Relaxed structures from a DFT study of interstitial H at the 30° Shockley partial in Si (Fd-3m)

They can include metastable forms and reference structures, such as a clean host or a free molecule. Learned potentials proposed many of the starting structures, and made any amorphous part.

The defect in the dipole's cell (HSi576, net moment 1 μB), relaxed in r2SCAN:
577
Lattice="20.5541 -18.8822 0.9265 19.5229 18.8822 -0.7957 0 0 15.3992" pbc="T T T"
Si 11.992 9.03 -0.316
Si 27.568 9.823 -0.259
Si 25.385 6.669 -0.169
Si 25.363 9.018 -0.18
Si 14.233 9.809 -0.202
Si 14.259 12.176 -0.182
Si 16.551 3.532 -0.081
Si 23.23 3.529 -0.063
Si 16.5 5.888 -0.148
Si 23.175 5.881 -0.119
Si 18.725 6.667 -0.119
Si 18.707 9.023 -0.136
Si 20.93 9.806 -0.132
Si 20.939 12.163 -0.105
Si 23.158 12.949 -0.13
Si 16.501 12.953 -0.115
Si 23.194 15.306 -0.065
Si 21.022 2.74 -0.04
Si 16.559 15.313 -0.043
Si 18.801 16.106 -0.017
Si 12.379 -0.411 0.143
Si 18.918 -0.397 0.089
Si 14.55 0.389 0.072
Si 21.124 0.386 0.073
Si 12.422 -2.778 0.267
Si 25.757 -2.742 0.259
Si 28.093 -6.657 0.404
Si 10.288 -6.035 0.436
Si 10.284 -3.726 0.437
Si 30.34 -3.439 0.444
Si 30.329 -5.833 0.504
Si 8.049 -6.727 0.559
Si 5.877 -2.771 0.672
Si 32.627 -2.739 0.806
Si 5.953 -0.391 0.848
Si 3.788 0.41 0.939
Si 39.544 -0.407 1.073
Si 37.349 0.395 1.124
Si 32.968 -0.411 1.193
Si 30.894 0.614 1.235
Si 4.064 2.764 1.162
Si 6.332 3.53 1.243
Si 6.377 5.895 1.32
Si 33.138 3.622 1.407
Si 33.143 5.958 1.467
Si 8.626 6.648 1.52
Si 30.931 2.909 1.594
Si 28.705 6.711 1.618
Si 28.69 9.052 1.64
Si 10.875 9.842 1.581
Si 9.185 -0.624 1.718
Si 10.95 2.694 1.682
Si 13.136 5.88 1.683
Si 26.509 5.891 1.745
Si 15.357 9.03 1.738
Si 13.173 3.517 1.764
Si 26.559 3.536 1.797
Si 19.843 5.88 1.814
Si 15.367 6.668 1.761
Si 22.06 6.663 1.804
Si 22.038 9.016 1.79
Si 17.589 9.809 1.785
Si 24.254 9.799 1.753
Si 24.254 12.148 1.776
Si 17.607 12.168 1.812
Si 19.837 12.953 1.829
Si 17.681 2.743 1.866
Si 24.358 2.743 1.862
Si 19.898 3.526 1.873
Si 19.887 15.31 1.9
Si 22.113 16.106 1.883
Si 15.597 -0.4 2.045
Si 22.278 -0.4 1.993
Si 28.919 -0.378 1.972
Si 11.245 0.368 2.039
Si 17.802 0.391 2.008
Si 24.485 0.389 1.962
Si 17.961 -16.117 2.092
Si 20.188 -15.32 2.077
Si 20.239 -12.962 2.149
Si 20.18 -3.535 2.116
Si 15.725 -2.754 2.13
Si 22.398 -2.753 2.123
Si 15.829 -12.151 2.197
Si 22.47 -12.178 2.167
Si 15.825 -9.803 2.227
Si 22.488 -9.818 2.197
Si 18.041 -9.023 2.192
Si 24.721 -9.038 2.245
Si 18.017 -6.671 2.18
Si 24.712 -6.675 2.224
Si 13.571 -5.905 2.243
Si 20.234 -5.889 2.172
Si 13.527 -3.552 2.193
Si 26.912 -3.521 2.222
Si 11.388 -9.064 2.348
Si 26.945 -5.886 2.302
Si 9.17 -2.883 2.328
Si 29.145 -2.71 2.308
Si 29.2 -9.851 2.404
Si 11.376 -6.726 2.371
Si 31.448 -6.657 2.468
Si 6.942 -5.954 2.501
Si 6.961 -3.616 2.546
Si 33.698 -5.91 2.662
Si 33.744 -3.547 2.735
Si 7.256 0.366 2.697
Si 36.007 -2.772 2.816
Si 2.72 -0.407 2.858
Si 0.53 0.399 2.909
Si 36.246 -0.412 3.043
Si 34.072 0.408 3.119
Si 7.478 2.707 3.151
Si 34.184 2.779 3.301
Si 32.033 6.71 3.417
Si 9.748 3.434 3.538
Si 29.823 3.638 3.546
Si 9.752 5.825 3.479
Si 29.809 5.968 3.534
Si 11.992 9.03 3.535
Si 11.988 6.649 3.58
Si 27.581 9.814 3.585
Si 14.318 2.736 3.73
Si 27.665 2.764 3.731
Si 16.495 5.883 3.702
Si 23.183 5.881 3.727
Si 18.721 6.665 3.73
Si 25.394 6.672 3.675
Si 18.706 9.022 3.712
Si 25.369 9.022 3.666
Si 14.231 9.813 3.651
Si 20.931 9.807 3.717
Si 14.253 12.181 3.675
Si 20.945 12.164 3.742
Si 16.495 12.955 3.739
Si 23.168 12.95 3.717
Si 21.029 2.741 3.806
Si 16.544 3.526 3.77
Si 23.238 3.527 3.781
Si 16.547 15.314 3.814
Si 23.216 15.308 3.779
Si 18.787 16.106 3.837
Si 18.954 -0.397 3.924
Si 25.592 -0.396 3.911
Si 21.158 0.388 3.906
Si 27.794 0.409 3.879
Si 21.276 -16.116 3.994
Si 16.878 -15.314 4.042
Si 23.518 -15.321 4.02
Si 19.056 -2.751 4.03
Si 12.226 -0.428 4.048
Si 14.439 0.386 3.951
Si 16.914 -12.957 4.108
Si 23.575 -12.963 4.095
Si 19.135 -12.172 4.083
Si 19.146 -9.815 4.113
Si 21.37 -9.032 4.119
Si 21.353 -6.675 4.105
Si 16.903 -5.893 4.106
Si 23.579 -5.896 4.134
Si 16.848 -3.54 4.054
Si 23.531 -3.538 4.069
Si 12.416 -2.774 4.124
Si 25.755 -2.747 4.11
Si 25.817 -12.188 4.162
Si 12.508 -9.838 4.242
Si 25.842 -9.821 4.184
Si 14.713 -9.031 4.163
Si 14.692 -6.682 4.156
Si 28.082 -9.041 4.302
Si 28.089 -6.662 4.256
Si 10.245 -5.914 4.292
Si 10.226 -3.553 4.3
Si 30.334 -3.457 4.302
Si 8.046 -6.723 4.407
Si 30.327 -5.844 4.359
Si 5.918 -2.791 4.513
Si 6.133 -0.429 4.635
Si 32.614 -2.747 4.656
Si 3.925 0.392 4.743
Si 39.49 -0.408 4.948
Si 32.922 -0.41 4.997
Si 37.296 0.396 5.009
Si 4.083 2.756 5.001
Si 6.346 3.52 5.077
Si 6.385 5.888 5.161
Si 30.896 0.613 5.304
Si 33.135 3.619 5.263
Si 33.138 5.956 5.326
Si 8.631 6.646 5.365
Si 10.875 9.841 5.433
Si 10.923 2.681 5.546
Si 30.927 2.9 5.454
Si 13.127 5.869 5.535
Si 28.705 6.707 5.489
Si 28.691 9.048 5.495
Si 13.159 3.501 5.618
Si 26.504 5.897 5.597
Si 15.361 6.66 5.611
Si 22.062 6.663 5.649
Si 15.356 9.023 5.585
Si 22.038 9.015 5.637
Si 17.589 9.804 5.633
Si 24.253 9.796 5.6
Si 24.251 12.145 5.629
Si 17.685 2.744 5.711
Si 24.349 2.742 5.714
Si 19.901 3.526 5.718
Si 26.546 3.546 5.651
Si 19.845 5.88 5.66
Si 17.611 12.164 5.657
Si 19.841 12.951 5.674
Si 19.895 15.309 5.741
Si 22.123 16.107 5.722
Si 15.631 -0.401 5.849
Si 28.904 -0.395 5.838
Si 17.826 0.392 5.827
Si 24.465 0.388 5.824
Si 20.18 -15.319 5.932
Si 22.262 -0.402 5.851
Si 17.951 -16.117 5.951
Si 20.234 -12.962 6.002
Si 15.826 -12.154 6.05
Si 22.464 -12.176 6.02
Si 22.484 -9.817 6.048
Si 18.039 -9.025 6.044
Si 18.014 -6.672 6.034
Si 20.232 -5.891 6.024
Si 13.534 -3.556 6.042
Si 20.177 -3.536 5.968
Si 15.731 -2.755 5.971
Si 22.394 -2.755 5.974
Si 11.091 0.349 5.988
Si 15.823 -9.805 6.08
Si 24.718 -9.038 6.097
Si 24.709 -6.677 6.075
Si 13.576 -5.909 6.085
Si 26.906 -3.526 6.074
Si 11.389 -9.069 6.171
Si 11.379 -6.732 6.171
Si 26.942 -5.89 6.153
Si 29.141 -2.725 6.165
Si 29.201 -9.853 6.253
Si 31.445 -6.659 6.323
Si 9.144 -2.873 6.306
Si 6.936 -5.958 6.354
Si 6.944 -3.621 6.424
Si 33.691 -5.897 6.518
Si 33.729 -3.527 6.599
Si 7.095 0.395 6.648
Si 35.994 -2.765 6.673
Si 2.776 -0.405 6.652
Si 0.582 0.398 6.714
Si 36.157 -0.401 6.922
Si 9.144 -0.621 6.961
Si 33.941 0.412 7.01
Si 7.45 2.725 7.021
Si 34.161 2.775 7.164
Si 9.746 5.83 7.333
Si 32.025 6.722 7.274
Si 9.733 3.442 7.394
Si 29.825 3.6 7.421
Si 29.813 5.945 7.404
Si 11.985 6.649 7.431
Si 11.993 9.028 7.384
Si 27.57 9.819 7.428
Si 16.501 5.886 7.55
Si 25.384 6.671 7.526
Si 25.363 9.019 7.516
Si 14.233 9.81 7.497
Si 14.259 12.177 7.517
Si 14.332 2.736 7.576
Si 27.65 2.769 7.579
Si 16.552 3.531 7.617
Si 23.228 3.528 7.631
Si 23.174 5.881 7.576
Si 18.726 6.666 7.578
Si 18.708 9.022 7.561
Si 20.931 9.805 7.565
Si 20.941 12.162 7.592
Si 23.16 12.948 7.567
Si 16.502 12.952 7.582
Si 23.196 15.304 7.631
Si 27.771 0.417 7.719
Si 21.02 2.74 7.656
Si 16.56 15.311 7.654
Si 18.803 16.105 7.68
Si 21.288 -16.116 7.835
Si 12.38 -0.411 7.841
Si 18.919 -0.398 7.78
Si 25.583 -0.4 7.765
Si 14.551 0.389 7.769
Si 21.125 0.386 7.758
Si 16.862 -15.321 7.897
Si 23.529 -15.324 7.86
Si 23.58 -12.965 7.938
Si 19.13 -12.176 7.935
Si 16.841 -3.537 7.906
Si 23.526 -3.54 7.92
Si 19.049 -2.751 7.881
Si 16.908 -12.962 7.961
Si 25.823 -12.195 8.006
Si 19.144 -9.818 7.964
Si 25.844 -9.826 8.032
Si 14.707 -9.031 8.015
Si 21.368 -9.035 7.97
Si 14.683 -6.681 8.009
Si 21.352 -6.677 7.955
Si 16.894 -5.891 7.958
Si 23.577 -5.897 7.985
Si 12.422 -2.779 7.966
Si 25.749 -2.751 7.963
Si 12.493 -9.815 8.095
Si 28.086 -6.664 8.108
Si 10.289 -6.036 8.134
Si 10.284 -3.727 8.136
Si 28.082 -9.044 8.152
Si 30.323 -5.844 8.213
Si 30.328 -3.456 8.163
Si 8.049 -6.73 8.251
Si 5.878 -2.771 8.368
Si 32.596 -2.714 8.524
Si 5.956 -0.391 8.543
Si 3.793 0.41 8.633
Si 39.552 -0.409 8.761
Si 37.36 0.396 8.811
Si 4.066 2.764 8.86
Si 6.334 3.53 8.942
Si 32.809 -0.368 8.956
Si 6.377 5.894 9.019
Si 33.114 3.608 9.129
Si 33.132 5.947 9.176
Si 8.627 6.647 9.22
Si 28.688 6.742 9.322
Si 28.682 9.074 9.338
Si 10.877 9.838 9.282
Si 9.186 -0.624 9.416
Si 10.95 2.694 9.381
Si 30.902 2.885 9.358
Si 13.137 5.878 9.382
Si 26.498 5.903 9.446
Si 15.359 9.027 9.434
Si 13.175 3.516 9.464
Si 26.539 3.55 9.505
Si 19.843 5.88 9.512
Si 15.369 6.666 9.459
Si 22.06 6.663 9.501
Si 22.038 9.016 9.487
Si 17.591 9.807 9.482
Si 24.254 9.799 9.451
Si 24.254 12.148 9.475
Si 17.61 12.165 9.508
Si 19.84 12.951 9.526
Si 17.681 2.743 9.565
Si 24.342 2.747 9.563
Si 19.898 3.525 9.571
Si 19.892 15.308 9.595
Si 22.117 16.105 9.58
Si 15.598 -0.4 9.742
Si 22.249 -0.403 9.691
Si 28.82 -0.38 9.678
Si 11.246 0.368 9.738
Si 17.804 0.391 9.704
Si 24.443 0.392 9.664
Si 17.966 -16.118 9.792
Si 20.191 -15.32 9.775
Si 20.24 -12.963 9.849
Si 20.175 -3.538 9.816
Si 15.726 -2.753 9.829
Si 22.39 -2.755 9.824
Si 15.821 -12.157 9.902
Si 22.469 -12.179 9.867
Si 15.821 -9.808 9.928
Si 22.486 -9.82 9.897
Si 18.037 -9.027 9.892
Si 24.718 -9.041 9.946
Si 18.014 -6.674 9.88
Si 24.707 -6.679 9.926
Si 13.571 -5.904 9.943
Si 20.231 -5.892 9.872
Si 13.528 -3.551 9.893
Si 26.898 -3.528 9.928
Si 11.386 -9.061 10.049
Si 26.938 -5.892 10.005
Si 9.17 -2.884 10.027
Si 29.123 -2.708 10.014
Si 30.884 0.622 9.958
Si 29.201 -9.853 10.105
Si 11.375 -6.723 10.071
Si 31.451 -6.663 10.169
Si 6.942 -5.954 10.194
Si 6.96 -3.616 10.242
Si 33.7 -5.905 10.358
Si 33.745 -3.539 10.43
Si 7.255 0.365 10.396
Si 36.015 -2.775 10.512
Si 2.73 -0.408 10.55
Si 0.545 0.399 10.596
Si 36.288 -0.419 10.726
Si 34.119 0.381 10.807
Si 7.478 2.706 10.851
Si 34.199 2.762 11.001
Si 32.027 6.718 11.122
Si 9.748 3.432 11.237
Si 9.753 5.824 11.179
Si 29.785 6.032 11.244
Si 11.994 9.027 11.234
Si 29.79 3.723 11.25
Si 11.989 6.647 11.28
Si 14.234 9.809 11.347
Si 27.573 9.831 11.284
Si 14.319 2.736 11.431
Si 27.651 2.77 11.425
Si 16.496 5.883 11.401
Si 23.178 5.885 11.427
Si 18.722 6.664 11.43
Si 25.387 6.677 11.379
Si 18.707 9.022 11.411
Si 25.365 9.028 11.368
Si 20.931 9.806 11.416
Si 14.258 12.177 11.366
Si 20.946 12.164 11.442
Si 16.5 12.95 11.435
Si 23.168 12.95 11.416
Si 21.024 2.742 11.508
Si 16.545 3.525 11.47
Si 23.231 3.531 11.485
Si 16.556 15.308 11.507
Si 23.216 15.308 11.479
Si 18.795 16.104 11.533
Si 18.946 -0.397 11.626
Si 25.51 -0.4 11.622
Si 21.145 0.389 11.61
Si 27.681 0.401 11.563
Si 21.281 -16.115 11.691
Si 16.883 -15.315 11.739
Si 23.522 -15.321 11.719
Si 19.055 -2.75 11.731
Si 12.228 -0.427 11.748
Si 14.441 0.387 11.65
Si 16.917 -12.959 11.807
Si 23.577 -12.962 11.794
Si 19.137 -12.173 11.782
Si 19.145 -9.816 11.813
Si 21.369 -9.034 11.819
Si 21.349 -6.678 11.805
Si 16.902 -5.892 11.806
Si 23.574 -5.899 11.835
Si 16.847 -3.54 11.755
Si 23.522 -3.542 11.771
Si 12.416 -2.773 11.823
Si 25.74 -2.746 11.814
Si 25.819 -12.187 11.861
Si 12.508 -9.833 11.943
Si 25.844 -9.82 11.884
Si 14.713 -9.028 11.863
Si 14.692 -6.679 11.856
Si 28.084 -9.039 12.002
Si 28.092 -6.659 11.956
Si 10.244 -5.91 11.992
Si 10.225 -3.551 12
Si 30.345 -3.452 11.996
Si 8.041 -6.711 12.107
Si 30.331 -5.841 12.054
Si 5.919 -2.793 12.213
Si 6.132 -0.431 12.336
Si 32.631 -2.735 12.351
Si 3.924 0.391 12.444
Si 30.921 0.617 12.419
Si 39.521 -0.41 12.636
Si 32.982 -0.401 12.708
Si 37.341 0.397 12.686
Si 4.084 2.755 12.701
Si 6.346 3.52 12.777
Si 33.134 3.611 12.948
Si 6.386 5.888 12.861
Si 33.141 5.95 13.021
Si 30.93 2.874 13.08
Si 8.631 6.646 13.065
Si 10.876 9.841 13.131
Si 10.923 2.68 13.246
Si 13.127 5.869 13.236
Si 28.683 6.75 13.191
Si 28.681 9.08 13.198
Si 13.159 3.501 13.318
Si 26.498 5.9 13.299
Si 15.362 6.66 13.31
Si 15.356 9.023 13.285
Si 22.037 9.016 13.339
Si 17.59 9.804 13.333
Si 24.252 9.798 13.304
Si 24.249 12.146 13.331
Si 28.965 -0.349 13.412
Si 17.685 2.745 13.413
Si 24.345 2.747 13.417
Si 19.9 3.527 13.422
Si 26.545 3.545 13.353
Si 19.845 5.881 13.362
Si 22.061 6.664 13.352
Si 17.611 12.164 13.358
Si 19.841 12.951 13.375
Si 19.895 15.309 13.442
Si 22.123 16.107 13.423
Si 17.825 0.393 13.532
Si 24.432 0.393 13.54
Si 17.964 -16.115 13.645
Si 20.189 -15.316 13.629
Si 15.63 -0.4 13.551
Si 22.24 -0.402 13.561
Si 20.239 -12.959 13.7
Si 15.827 -12.153 13.746
Si 22.468 -12.172 13.719
Si 22.488 -9.813 13.747
Si 18.039 -9.025 13.743
Si 18.014 -6.672 13.734
Si 20.23 -5.891 13.724
Si 13.534 -3.554 13.742
Si 20.174 -3.537 13.669
Si 15.731 -2.753 13.672
Si 22.39 -2.754 13.677
Si 11.09 0.349 13.688
Si 15.823 -9.805 13.778
Si 24.722 -9.032 13.797
Si 24.716 -6.669 13.774
Si 13.576 -5.906 13.785
Si 26.919 -3.506 13.771
Si 29.155 -2.682 13.841
Si 11.387 -9.062 13.871
Si 11.379 -6.727 13.871
Si 26.95 -5.875 13.851
Si 29.202 -9.853 13.952
Si 31.449 -6.658 14.018
Si 9.144 -2.873 14.006
Si 6.935 -5.956 14.059
Si 6.943 -3.62 14.127
Si 33.699 -5.908 14.21
Si 33.747 -3.544 14.283
Si 7.092 0.394 14.35
Si 36.009 -2.771 14.364
Si 2.775 -0.405 14.357
Si 0.58 0.398 14.421
Si 36.226 -0.409 14.589
Si 9.142 -0.62 14.662
Si 34.044 0.404 14.675
Si 7.449 2.724 14.721
Si 34.178 2.773 14.847
Si 9.746 5.83 15.032
Si 32.029 6.726 14.964
Si 9.732 3.442 15.094
Si 29.84 3.614 15.064
Si 29.814 5.954 15.066
Si 11.984 6.65 15.131
H 30.627 0.571 15.153
Si 14.331 2.736 15.277
Si 27.674 2.758 15.268
Si 25.612 -0.392 15.443
Si 27.82 0.4 15.373
Si 21.289 -16.116 15.536
Si 16.872 -15.316 15.589
Si 23.529 -15.324 15.56
Si 23.581 -12.964 15.638
Si 19.136 -12.172 15.633
Si 16.841 -3.536 15.606
Si 23.533 -3.536 15.618
Si 19.049 -2.75 15.583
Si 16.915 -12.958 15.656
Si 25.824 -12.192 15.706
Si 19.147 -9.815 15.663
Si 25.846 -9.823 15.731
Si 14.709 -9.028 15.713
Si 21.371 -9.031 15.669
Si 14.684 -6.68 15.708
Si 21.355 -6.674 15.654
Si 16.894 -5.889 15.658
Si 23.582 -5.893 15.683
Si 12.496 -9.812 15.791
Si 28.085 -9.039 15.849
